Relaxed structures from a DFT study of an N dangling bond (backed by two Si and one Al) near the interface of Si3N4 on the polar faces of Al0.25Ga0.75N

They can include metastable forms and reference structures, such as a clean host or a free molecule. Learned potentials proposed many of the starting structures, and made any amorphous part.

A periodic cell (Al20Ga55H20N146Si50, charge -1), relaxed in r2SCAN:
291
Lattice="11.4786 0 0 -0.4415 11.4701 0 -0.3003 -0.2072 23.7841" pbc="T T T"
H 7.277 10.323 0.013
N 10.196 1.202 0.473
N 0.041 6.632 0.537
N 9.174 4.41 0.678
N 6.989 1.983 0.778
N 3.829 2.717 0.831
N 0.748 3.524 0.835
N 6.089 5.029 0.765
N 2.124 8.9 0.833
N 10.562 9.683 0.814
N 4.303 11.081 0.772
N 1.634 0.418 0.939
N 3.101 5.807 0.937
N 8.303 7.373 0.914
N 5.243 8.044 0.902
N 7.468 10.425 0.999
Ga 8.741 2.499 1.239
Ga 10.14 7.859 1.327
Al 9.249 10.971 1.309
Ga 6.535 0.28 1.418
Ga 3.358 0.895 1.433
Al 0.404 1.681 1.351
Ga 5.686 3.19 1.394
Ga 10.951 4.875 1.397
Ga 7.835 5.574 1.442
Al 4.763 6.271 1.444
Ga 1.79 7.05 1.369
Al 0.839 10.19 1.407
Ga 2.578 4.1 1.452
Ga 6.986 8.635 1.535
Ga 3.901 9.333 1.489
N 8.79 2.517 3.247
N 9.228 10.94 3.226
N 0.359 1.757 3.266
N 10.965 4.848 3.308
N 10.103 7.844 3.286
N 0.861 10.078 3.317
N 6.527 0.208 3.364
N 3.49 0.957 3.377
N 5.661 3.323 3.351
N 2.576 4.059 3.399
N 7.825 5.549 3.363
N 4.824 6.331 3.365
N 1.736 7.114 3.365
N 6.948 8.616 3.442
N 3.897 9.322 3.413
Ga 1.685 0.447 3.921
Ga 10.098 1.244 3.94
Ga 6.997 2.015 3.931
Al 3.042 5.831 3.925
Ga 10.548 9.651 3.928
Ga 3.902 2.756 3.987
Ga 0.805 3.52 3.966
Ga 9.202 4.288 3.95
Al 6.087 5.059 3.971
Ga -0.032 6.611 3.991
Ga 8.332 7.345 3.974
Al 5.216 8.08 4.01
Al 2.137 8.858 3.994
Ga 7.455 10.437 3.967
Ga 4.344 11.146 4.032
N 2.999 5.846 5.846
N 1.695 0.462 5.889
N 10.099 1.23 5.889
N 6.988 1.959 5.898
N 3.895 2.752 5.926
N 0.777 3.547 5.918
N 9.255 4.303 5.897
N 6.107 5.046 5.853
N -0.028 6.561 5.938
N 8.337 7.363 5.906
N 5.192 8.132 5.885
N 2.165 8.854 5.891
N 10.537 9.654 5.876
N 7.423 10.459 5.915
N 4.37 11.131 5.978
Al 6.546 0.214 6.536
Ga 8.763 2.501 6.514
Ga 5.669 3.262 6.536
Ga 2.572 4.055 6.531
Al 10.985 4.805 6.526
Ga 7.874 5.56 6.499
Ga 4.775 6.324 6.523
Al 1.724 7.099 6.499
Ga 10.114 7.876 6.536
Ga 6.976 8.645 6.507
Al 3.894 9.368 6.526
Ga 9.212 10.918 6.545
Ga 3.456 0.965 6.571
Ga 0.387 1.74 6.562
Ga 0.834 10.146 6.556
N 6.535 0.216 8.434
N 10.995 4.795 8.418
N 7.829 5.555 8.429
N 1.732 7.1 8.382
N 6.947 8.628 8.443
N 3.924 9.331 8.405
N 3.425 1.001 8.527
N 0.42 1.704 8.527
N 8.76 2.505 8.451
N 5.631 3.286 8.486
N 2.615 4.011 8.487
N 4.83 6.32 8.473
N 10.109 7.913 8.472
N 0.849 10.194 8.519
N 9.215 10.917 8.491
Ga 9.202 4.315 9.035
Ga -0.032 6.609 9.038
Ga 8.315 7.363 9.022
Al 5.221 8.098 9.044
Ga 10.09 1.237 9.115
Ga 6.981 2 9.095
Al 3.901 2.757 9.112
Ga 0.846 3.522 9.142
Al 6.107 5.036 9.055
Ga 3.027 5.822 9.108
Ga 2.164 8.863 9.135
Ga 7.429 10.409 9.09
Ga 4.307 11.124 9.09
Al 1.72 0.454 9.176
Ga 10.563 9.695 9.199
N 6.13 4.998 10.937
N 8.344 7.382 10.925
N 5.216 8.093 10.913
N 3.906 2.763 11.006
N 9.199 4.314 10.953
N 2.973 5.847 11.049
N -0.009 6.648 10.954
N 7.434 10.414 11.043
N 4.261 11.039 11.02
N 1.684 0.458 11.09
N 10.072 1.298 11.055
N 7.043 1.985 11.056
N 0.823 3.5 11.136
N 2.181 8.816 11.079
N 10.557 9.757 11.208
Ga 10.971 4.876 11.533
Ga 6.461 0.166 11.587
Al 8.787 2.58 11.582
Ga 5.673 3.231 11.635
Ga 7.854 5.621 11.586
Ga 4.791 6.287 11.59
Ga 10.098 7.903 11.611
Ga 6.975 8.598 11.575
Ga 3.477 0.958 11.724
Al 0.357 1.709 11.656
Al 1.683 7.086 11.704
Al 3.934 9.248 11.726
Ga 2.615 4.064 11.792
Ga 9.131 11.024 11.762
Ga 0.951 10.115 11.88
H 0.23 1.516 13.234
H 3.677 1.121 13.294
N 6.13 0.055 13.413
N 8.942 2.939 13.389
N 10.789 5.205 13.456
N 8.08 5.765 13.493
N 5.113 6.05 13.458
N 9.969 7.824 13.501
N 6.956 8.285 13.454
N 3.998 8.535 13.486
N 1.369 7.163 13.559
N 5.585 3.122 13.741
N 2.97 4.282 13.665
N 9.031 -0.007 13.803
N 1.56 9.832 13.797
H 6.558 3.384 13.942
H -0.011 4.55 13.872
Si 9.149 4.564 13.933
Si 8.366 7.414 14.002
Si 5.409 7.645 14.017
Si -0.223 6.858 14.116
Si 4.583 4.65 14.217
H 0.45 2.658 14.292
Si 2.454 8.352 14.266
H 9.329 10.969 14.356
Si 5.638 1.348 14.461
Si 6.962 11.173 14.481
Si 8.844 1.715 14.572
N 0.558 3.395 15.003
Si 2.18 3.906 15.12
Si 0.897 10.595 15.096
N 7.28 1.377 15.18
N 1.529 0.801 15.377
N 10.667 10.651 15.529
N 9.203 4.317 15.603
N 3.364 2.744 15.719
N 5.67 7.652 15.744
N 8.448 7.844 15.715
N 4.67 0.485 15.775
N 10.106 1.838 15.769
N 6.595 10.177 15.793
N -0.397 6.791 15.873
Si 10.622 3.46 16.023
N 4.713 4.832 15.956
N 2.796 8.041 16.011
Si -0.092 0.807 16.131
Si 3.029 1.177 16.137
H 9.046 5.114 16.203
N 1.95 5.254 16.253
Si 7.013 8.576 16.281
Si 9.79 7.581 16.745
Si 4.361 7.936 16.735
N 1.276 10.024 16.747
Si 4.536 3.346 16.846
Si 5.261 10.859 16.761
H 6.42 2.068 16.929
Si 0.499 5.76 16.999
Si 3.447 5.399 17.053
Si -0.372 10.195 17.143
Si 2.503 9.158 17.43
N 4.238 9.583 17.39
N 11.072 4.211 17.469
N 5.701 2.375 17.593
H 6.8 6.041 17.696
N 2.6 1.349 17.792
N 10.29 8.915 17.79
N -0.149 0.312 17.862
N 9.39 6.433 17.945
N 6.852 0.118 18.031
N 4.056 6.705 17.956
N 7.073 8.759 18.004
N 3.49 4.009 18.064
H 2.043 0.609 18.192
N 0.599 6.746 18.445
H 8.758 2.134 18.468
Si 7.92 5.99 18.648
Si 7.366 10.353 18.725
Si 2.663 2.734 18.79
Si 10.058 3.886 18.902
Si 5.924 1.273 19.005
N 9.636 2.204 18.978
N 8.348 4.426 19.198
Si 10.561 6.511 19.223
N 2.103 8.849 19.187
Si 10.356 0.681 19.268
N 8.971 10.668 19.362
Si 10.106 9.295 19.49
Si 6.493 8.124 19.565
Si 4.267 6.281 19.669
N 4.977 -0.055 19.815
N 1.282 3.027 19.818
Si 1.601 7.27 19.789
N 10.919 4.978 19.935
N 3.785 2.314 20
N 5.421 4.906 20.025
N 2.557 5.861 20.133
N 7.492 6.862 20.104
N 4.889 7.924 20.132
N 6.389 2.476 20.236
N 9.897 7.771 20.172
N 6.635 9.753 20.17
Si 7.103 4.043 20.293
N 2.136 0.318 20.367
Si 1.714 10.061 20.427
Si 1.117 4.655 20.463
N -0.033 9.887 20.451
Si 4.886 3.373 20.611
Si 3.768 0.747 20.65
Si 4.778 9.738 20.652
Si 1.121 1.598 20.903
N 10.98 0.937 20.996
H -0.393 10.701 20.966
Si 8.689 7.376 21.319
N 0.702 7.372 21.419
H 0.16 8.236 21.376
N 3.134 9.878 21.529
Si 7.256 10.094 21.766
N 8.363 0.283 22.014
N 7.345 4.321 22.035
N 0.769 4.83 22.182
N 9.542 6.032 22.218
N 8.203 8.748 22.178
H 7.559 0.828 22.349
N 4.066 0.943 22.332
N 4.505 3.651 22.272
N 5.528 10.149 22.261
Si 9.804 1.258 22.367
N 1.661 2.297 22.393
N 10.103 3.038 22.378
H 5.473 6.145 22.396
Si -0.166 6.245 22.497
Si 8.955 4.407 22.686
Si 5.763 4.753 22.794
Si 4.046 10.828 22.805
Si 3.418 2.415 22.893
Si 0.366 3.352 22.894
H 1.899 8.673 23.595
H 10.207 9.452 23.574
H 7.947 7.325 23.686
H 4.972 7.896 23.665

A periodic cell (Al20Ga55H20N146Si50, net moment 1 μB), relaxed in r2SCAN:
291
Lattice="11.4786 0 0 -0.4415 11.4701 0 -0.3003 -0.2072 23.7841" pbc="T T T"
H 7.273 10.319 0.017
N 10.196 1.203 0.472
N 0.042 6.633 0.539
N 9.174 4.41 0.68
N 6.989 1.983 0.78
N 3.829 2.717 0.834
N 0.749 3.524 0.837
N 6.089 5.029 0.768
N 2.124 8.9 0.836
N 10.562 9.683 0.817
N 4.302 11.083 0.775
N 1.634 0.419 0.941
N 3.101 5.807 0.941
N 8.303 7.372 0.917
N 5.243 8.044 0.907
N 7.467 10.425 1.002
Ga 8.74 2.5 1.241
Ga 10.139 7.86 1.329
Al 9.249 10.971 1.31
Ga 6.535 0.28 1.421
Ga 3.357 0.896 1.437
Al 0.404 1.681 1.352
Ga 5.687 3.19 1.397
Ga 10.951 4.874 1.399
Ga 7.834 5.574 1.445
Al 4.762 6.271 1.448
Ga 1.791 7.051 1.372
Al 0.839 10.19 1.409
Ga 2.578 4.1 1.456
Ga 6.986 8.635 1.539
Ga 3.901 9.333 1.492
N 9.228 10.939 3.228
N 0.358 1.757 3.269
N 8.79 2.516 3.25
N 10.965 4.847 3.311
N 10.103 7.844 3.289
N 0.861 10.078 3.32
N 6.527 0.208 3.368
N 3.49 0.956 3.382
N 5.661 3.322 3.356
N 2.576 4.058 3.403
N 7.825 5.548 3.367
N 4.824 6.33 3.37
N 1.736 7.114 3.369
N 6.948 8.615 3.447
N 3.896 9.322 3.417
Ga 1.684 0.447 3.92
Ga 10.098 1.243 3.939
Ga 6.997 2.014 3.93
Al 3.042 5.831 3.925
Ga 10.547 9.651 3.927
Ga 3.901 2.755 3.988
Ga 0.805 3.519 3.966
Ga 9.202 4.287 3.95
Al 6.086 5.058 3.973
Ga -0.032 6.611 3.991
Ga 8.332 7.344 3.974
Al 5.216 8.08 4.011
Al 2.136 8.857 3.994
Ga 7.455 10.436 3.966
Ga 4.343 11.145 4.032
N 1.695 0.461 5.893
N 10.099 1.228 5.892
N 6.988 1.957 5.902
N 3.894 2.75 5.931
N 0.777 3.545 5.922
N 9.254 4.3 5.9
N 6.106 5.043 5.858
N 2.999 5.845 5.851
N -0.029 6.559 5.942
N 8.337 7.361 5.91
N 5.192 8.13 5.89
N 2.164 8.853 5.895
N 10.537 9.652 5.879
N 7.423 10.457 5.918
N 4.369 11.13 5.982
Al 6.546 0.212 6.532
Ga 8.763 2.499 6.511
Ga 5.669 3.259 6.533
Ga 2.571 4.053 6.527
Al 10.984 4.803 6.523
Ga 7.875 5.558 6.495
Ga 4.774 6.322 6.518
Al 1.723 7.097 6.495
Ga 10.115 7.875 6.531
Ga 6.977 8.644 6.502
Al 3.893 9.367 6.523
Ga 9.212 10.916 6.541
Ga 3.455 0.962 6.568
Ga 0.387 1.739 6.559
Ga 0.833 10.145 6.551
N 6.534 0.212 8.436
N 10.995 4.791 8.42
N 7.829 5.553 8.431
N 1.73 7.097 8.384
N 6.947 8.626 8.444
N 3.922 9.329 8.408
N 3.425 0.999 8.531
N 0.42 1.702 8.531
N 8.76 2.501 8.453
N 5.631 3.282 8.491
N 2.615 4.009 8.491
N 4.83 6.317 8.477
N 10.108 7.91 8.473
N 0.848 10.191 8.522
N 9.215 10.915 8.492
Ga 9.201 4.31 9.027
Al 6.108 5.032 9.045
Ga -0.034 6.605 9.031
Ga 8.315 7.361 9.012
Al 5.221 8.097 9.032
Ga 10.09 1.235 9.11
Ga 6.982 1.994 9.086
Al 3.899 2.753 9.105
Ga 0.844 3.519 9.135
Ga 3.025 5.82 9.095
Ga 2.161 8.86 9.125
Ga 7.43 10.408 9.082
Ga 4.307 11.123 9.083
Al 1.719 0.452 9.172
Ga 10.563 9.692 9.191
N 6.131 4.996 10.939
N 8.343 7.379 10.922
N 5.217 8.092 10.911
N 3.904 2.76 11.011
N 9.197 4.309 10.951
N -0.012 6.643 10.953
N 7.436 10.411 11.042
N 4.26 11.032 11.022
N 1.685 0.454 11.095
N 10.073 1.297 11.056
N 7.041 1.977 11.056
N 0.827 3.501 11.142
N 2.978 5.847 11.053
N 2.178 8.809 11.079
N 10.558 9.752 11.21
Ga 10.967 4.871 11.526
Ga 6.462 0.159 11.583
Al 8.785 2.574 11.576
Ga 5.676 3.222 11.616
Ga 7.862 5.618 11.568
Ga 4.799 6.288 11.55
Ga 10.097 7.9 11.601
Ga 6.98 8.599 11.558
Ga 3.477 0.95 11.721
Al 0.356 1.708 11.656
Al 1.675 7.082 11.694
Al 3.926 9.242 11.702
Ga 2.619 4.063 11.77
Ga 9.134 11.023 11.755
Ga 0.948 10.112 11.867
H 0.229 1.532 13.236
H 3.69 1.123 13.292
N 6.129 0.034 13.414
N 8.922 2.939 13.386
N 10.762 5.201 13.45
N 6.949 8.281 13.445
N 8.041 5.762 13.497
N 5.117 6.054 13.456
N 9.956 7.804 13.493
N 3.984 8.479 13.479
N 1.359 7.145 13.56
N 5.598 3.118 13.743
N 2.997 4.326 13.675
N 9.036 -0.011 13.802
N 1.57 9.812 13.804
H 6.581 3.359 13.926
H -0.045 4.537 13.867
Si 9.128 4.558 13.934
Si 8.358 7.416 14.009
Si 5.427 7.668 14.035
Si -0.239 6.841 14.12
Si 4.617 4.615 14.246
H 0.463 2.669 14.288
Si 2.431 8.329 14.287
H 9.339 10.968 14.353
Si 5.642 1.333 14.458
Si 6.97 11.168 14.483
Si 8.849 1.71 14.565
N 0.561 3.415 14.991
Si 2.17 3.941 15.14
Si 0.904 10.593 15.099
N 7.283 1.37 15.169
N 1.534 0.803 15.362
N 10.675 10.649 15.522
N 9.196 4.318 15.604
N 3.359 2.768 15.7
N 5.671 7.658 15.749
N 8.445 7.848 15.715
N 4.669 0.497 15.769
N 10.117 1.844 15.753
N 6.593 10.175 15.793
N -0.401 6.791 15.871
Si 10.621 3.466 16.022
N 4.733 4.838 15.966
N 2.798 8.04 16.015
Si -0.089 0.807 16.126
Si 3.028 1.19 16.122
H 9.039 5.114 16.208
N 1.956 5.277 16.259
Si 7.017 8.582 16.297
Si 4.361 7.942 16.746
N 1.279 10.027 16.747
Si 9.79 7.584 16.75
Si 5.263 10.868 16.768
H 6.427 2.073 16.935
Si 4.542 3.349 16.854
Si 0.494 5.767 17.008
Si 3.453 5.408 17.066
Si -0.372 10.197 17.143
Si 2.501 9.164 17.443
N 4.236 9.59 17.384
N 11.076 4.216 17.464
N 5.699 2.373 17.591
H 6.804 6.044 17.697
N 2.596 1.368 17.773
N 10.288 8.919 17.788
N -0.147 0.316 17.853
N 9.39 6.434 17.946
N 6.848 0.123 18.031
N 4.066 6.711 17.961
N 7.073 8.764 18.011
N 3.487 4.009 18.055
H 2.035 0.626 18.166
N 0.598 6.755 18.445
H 8.746 2.14 18.491
Si 7.92 5.991 18.654
Si 7.365 10.36 18.732
Si 2.664 2.736 18.794
Si 10.059 3.889 18.904
Si 5.917 1.275 19.015
N 9.642 2.208 18.969
N 8.351 4.427 19.199
Si 10.56 6.515 19.228
N 2.105 8.852 19.187
Si 10.359 0.686 19.268
N 8.973 10.674 19.356
Si 10.105 9.299 19.492
Si 6.496 8.127 19.577
Si 4.273 6.286 19.683
N 4.976 -0.057 19.814
N 1.288 3.031 19.819
Si 1.601 7.274 19.795
N 10.924 4.98 19.931
N 3.802 2.309 19.983
N 5.42 4.906 20.021
N 2.559 5.864 20.127
N 7.493 6.863 20.107
N 4.89 7.929 20.137
N 6.394 2.478 20.236
N 9.894 7.776 20.172
N 6.637 9.758 20.174
Si 7.107 4.045 20.298
N 2.137 0.324 20.356
N -0.032 9.892 20.446
Si 1.714 10.068 20.429
Si 1.119 4.657 20.469
Si 4.889 3.374 20.615
Si 3.768 0.746 20.652
Si 4.777 9.741 20.66
Si 1.121 1.599 20.906
N 10.981 0.94 20.993
H -0.393 10.705 20.962
Si 8.69 7.378 21.325
N 0.701 7.373 21.416
H 0.16 8.237 21.375
N 3.132 9.884 21.529
Si 7.256 10.099 21.773
N 8.363 0.287 22.013
N 7.345 4.324 22.037
N 0.771 4.833 22.183
N 9.544 6.034 22.217
N 8.203 8.752 22.178
N 4.065 0.946 22.331
N 4.504 3.652 22.271
N 5.526 10.153 22.263
H 7.56 0.832 22.351
Si 9.803 1.26 22.371
N 1.662 2.299 22.393
N 10.105 3.04 22.377
H 5.47 6.144 22.396
Si -0.164 6.246 22.503
Si 8.955 4.409 22.69
Si 5.762 4.754 22.799
Si 4.044 10.832 22.811
Si 3.418 2.417 22.898
Si 0.366 3.353 22.897
H 1.899 8.673 23.599
H 10.209 9.452 23.576
H 7.945 7.323 23.69
H 4.972 7.895 23.67

A periodic cell (Al20Ga55H20N146Si50, charge +1), relaxed in r2SCAN:
291
Lattice="11.4786 0 0 -0.4415 11.4701 0 -0.3003 -0.2072 23.7841" pbc="T T T"
H 7.259 10.341 0.022
N 10.196 1.2 0.476
N 0.043 6.631 0.537
N 9.173 4.406 0.678
N 6.988 1.985 0.782
N 3.83 2.717 0.833
N 0.748 3.522 0.838
N 6.088 5.028 0.761
N 2.125 8.904 0.836
N 10.563 9.686 0.815
N 4.302 11.085 0.782
N 3.1 5.809 0.947
N 8.303 7.374 0.914
N 5.243 8.048 0.903
N 1.636 0.424 0.951
N 7.466 10.431 1.006
Ga 8.74 2.501 1.24
Ga 10.14 7.862 1.322
Al 9.249 10.972 1.309
Ga 6.534 0.285 1.427
Ga 3.361 0.9 1.441
Al 0.401 1.684 1.357
Ga 5.687 3.194 1.396
Ga 10.95 4.875 1.395
Ga 7.835 5.575 1.437
Al 4.767 6.276 1.441
Ga 1.788 7.057 1.369
Al 0.839 10.192 1.409
Ga 2.576 4.098 1.452
Ga 6.987 8.638 1.534
Ga 3.902 9.335 1.493
N 8.791 2.526 3.249
N 9.229 10.949 3.227
N 0.359 1.766 3.273
N 10.966 4.857 3.307
N 10.107 7.853 3.283
N 0.863 10.089 3.321
N 6.527 0.219 3.374
N 3.491 0.968 3.388
N 5.661 3.334 3.356
N 2.578 4.069 3.402
N 7.827 5.558 3.362
N 4.825 6.342 3.364
N 1.738 7.125 3.365
N 6.95 8.626 3.443
N 3.898 9.334 3.419
Ga 1.685 0.458 3.918
Ga 10.096 1.254 3.936
Ga 6.999 2.028 3.924
Ga 9.204 4.298 3.944
Al 3.044 5.844 3.917
Ga 10.548 9.66 3.92
Ga 3.904 2.768 3.986
Ga 0.805 3.532 3.96
Al 6.089 5.071 3.967
Ga -0.031 6.621 3.984
Ga 8.336 7.356 3.963
Al 5.22 8.092 4.003
Al 2.139 8.868 3.989
Ga 7.458 10.446 3.96
Ga 4.344 11.157 4.031
N 3.001 5.866 5.845
N 1.698 0.48 5.9
N 10.098 1.248 5.891
N 6.991 1.98 5.898
N 3.898 2.772 5.936
N 0.779 3.566 5.918
N 9.258 4.317 5.896
N 6.11 5.067 5.855
N -0.026 6.577 5.938
N 8.343 7.381 5.9
N 5.196 8.152 5.883
N 2.168 8.87 5.891
N 10.541 9.669 5.874
N 7.428 10.475 5.914
N 4.37 11.153 5.99
Al 6.556 0.235 6.518
Ga 0.383 1.763 6.545
Ga 8.762 2.52 6.509
Ga 5.679 3.283 6.523
Ga 2.571 4.078 6.514
Al 10.985 4.823 6.517
Ga 7.884 5.581 6.482
Ga 4.776 6.347 6.506
Al 1.723 7.117 6.488
Ga 10.118 7.891 6.523
Ga 6.983 8.661 6.49
Al 3.896 9.383 6.51
Ga 0.835 10.158 6.537
Ga 9.218 10.934 6.53
Ga 3.457 0.988 6.559
N 6.547 0.242 8.426
N 10.997 4.815 8.418
N 7.844 5.586 8.416
N 1.731 7.127 8.382
N 6.955 8.65 8.435
N 3.926 9.355 8.402
N 0.414 1.733 8.522
N 8.753 2.526 8.458
N 5.643 3.319 8.488
N 2.614 4.043 8.483
N 4.829 6.358 8.466
N 10.115 7.932 8.468
N 0.853 10.209 8.515
N 9.228 10.938 8.484
N 3.427 1.036 8.557
Ga 9.202 4.337 9.023
Al 6.121 5.082 9.017
Ga -0.032 6.627 9.027
Ga 8.324 7.388 9.009
Al 5.233 8.132 9.024
Ga 4.335 11.141 9.024
Al 1.692 0.473 9.123
Ga 10.085 1.261 9.1
Ga 6.978 2.021 9.098
Al 3.914 2.817 9.075
Ga 0.845 3.548 9.127
Ga 3.028 5.853 9.083
Ga 2.167 8.884 9.121
Ga 7.445 10.429 9.06
Ga 10.567 9.708 9.179
N 6.142 5.084 10.89
N 8.36 7.419 10.924
N 5.231 8.161 10.912
N 10.072 1.321 11.048
N 3.921 2.821 11.015
N 9.193 4.333 10.951
N 2.984 5.878 11.04
N -0.004 6.664 10.954
N 7.455 10.439 11.013
N 4.274 11.08 10.996
N 1.68 0.479 11.083
N 7.021 1.995 11.084
N 0.829 3.525 11.137
N 2.201 8.841 11.086
N 10.579 9.775 11.206
Ga 3.484 1.004 11.352
Ga 10.964 4.893 11.528
Ga 4.808 6.347 11.509
Ga 6.488 0.166 11.592
Al 0.344 1.744 11.65
Al 8.777 2.598 11.572
Ga 7.868 5.658 11.566
Ga 10.113 7.922 11.611
Ga 7.004 8.638 11.56
Ga 5.715 3.334 11.651
Al 1.682 7.106 11.685
Al 3.947 9.297 11.707
Ga 9.152 11.039 11.73
Ga 2.604 4.11 11.784
Ga 0.955 10.121 11.871
H 0.236 1.513 13.221
N 8.9 2.937 13.384
N 5.003 6.245 13.431
N 5.647 11.061 13.376
H 4.391 1.499 13.536
N 5.665 3.601 13.546
N 10.767 5.195 13.457
N 8.06 5.803 13.489
N 9.997 7.826 13.506
N 7.01 8.368 13.475
N 3.997 8.546 13.509
N 1.375 7.159 13.56
N 2.963 4.356 13.68
N 9.037 -0.066 13.778
N 1.588 9.821 13.814
H 6.599 3.594 13.941
H -0.05 4.521 13.875
Si 9.111 4.565 13.932
Si 8.4 7.434 14.02
Si -0.226 6.83 14.131
Si 5.476 7.774 14.059
Si 4.59 4.76 14.199
H 0.436 2.636 14.285
Si 2.428 8.332 14.312
H 9.366 10.938 14.314
Si 5.443 0.862 14.398
Si 6.991 10.958 14.424
Si 8.757 1.657 14.503
N 7.123 1.239 14.92
N 0.536 3.367 15.003
Si 2.16 3.893 15.14
Si 0.892 10.577 15.119
N 1.498 0.784 15.367
N 10.664 10.606 15.53
N 9.165 4.312 15.599
N 10.027 1.801 15.723
N 3.353 2.698 15.674
N 8.47 7.831 15.733
N 4.588 0.284 15.824
N 5.69 7.653 15.765
N 4.691 4.84 15.936
N -0.389 6.767 15.879
N 6.63 10.137 15.855
Si 10.571 3.425 16.01
N 2.813 8.03 16.021
Si -0.152 0.78 16.113
Si 2.993 1.135 16.152
H 9.034 5.11 16.207
N 1.94 5.229 16.27
Si 7.051 8.542 16.349
Si 4.546 3.317 16.784
Si 9.813 7.564 16.767
Si 4.37 7.89 16.773
N 1.29 10.011 16.761
Si 5.265 10.78 16.84
H 6.376 1.965 16.86
Si 0.479 5.717 17.017
Si 3.439 5.367 17.07
Si -0.367 10.182 17.16
N 5.678 2.301 17.525
N 11.043 4.172 17.455
Si 2.506 9.134 17.468
N 4.257 9.502 17.462
H 6.807 6.036 17.704
N -0.174 0.305 17.845
N 2.571 1.329 17.79
N 10.307 8.898 17.807
N 6.849 0.087 18.047
N 3.507 3.952 18.023
N 9.395 6.416 17.955
N 4.056 6.665 17.969
N 7.094 8.726 18.051
H 1.99 0.604 18.184
N 0.597 6.715 18.449
H 8.708 2.118 18.544
Si 7.924 5.976 18.66
Si 2.669 2.706 18.791
Si 7.374 10.331 18.76
Si 10.046 3.86 18.904
Si 5.901 1.256 19.002
N 9.623 2.182 18.983
N 8.346 4.407 19.193
Si 10.561 6.486 19.24
N 2.092 8.823 19.201
Si 10.349 0.667 19.281
N 8.977 10.648 19.373
Si 10.111 9.275 19.511
Si 6.498 8.096 19.611
Si 4.27 6.259 19.693
N 4.97 -0.083 19.812
N 1.297 3.008 19.819
Si 1.598 7.241 19.799
N 10.922 4.946 19.931
N 3.811 2.279 19.971
N 5.417 4.884 20.014
N 2.559 5.829 20.126
N 7.497 6.83 20.126
N 6.391 2.464 20.206
N 9.897 7.75 20.182
N 4.887 7.897 20.152
N 6.632 9.732 20.194
Si 7.106 4.027 20.293
N 2.134 0.301 20.364
Si 1.711 10.044 20.444
Si 1.119 4.63 20.471
N -0.033 9.872 20.467
Si 4.888 3.352 20.608
Si 3.766 0.721 20.654
Si 4.776 9.72 20.671
Si 1.121 1.579 20.91
N 10.981 0.922 20.997
H -0.394 10.687 20.98
Si 8.695 7.354 21.338
N 0.704 7.348 21.415
H 0.169 8.216 21.377
N 3.133 9.867 21.538
Si 7.258 10.078 21.789
N 8.363 0.269 22.022
N 7.344 4.299 22.031
N 0.773 4.814 22.184
N 9.548 6.012 22.22
N 8.205 8.73 22.187
N 4.066 0.933 22.331
N 4.504 3.635 22.263
N 5.524 10.137 22.274
H 7.561 0.813 22.363
Si 9.803 1.246 22.377
N 1.661 2.282 22.395
N 10.104 3.024 22.378
H 5.471 6.129 22.382
Si -0.162 6.228 22.505
Si 8.955 4.39 22.687
Si 5.762 4.74 22.792
Si 4.045 10.823 22.819
Si 3.418 2.405 22.897
Si 0.365 3.338 22.899
H 1.903 8.68 23.599
H 10.213 9.457 23.575
H 7.944 7.333 23.688
H 4.971 7.905 23.666
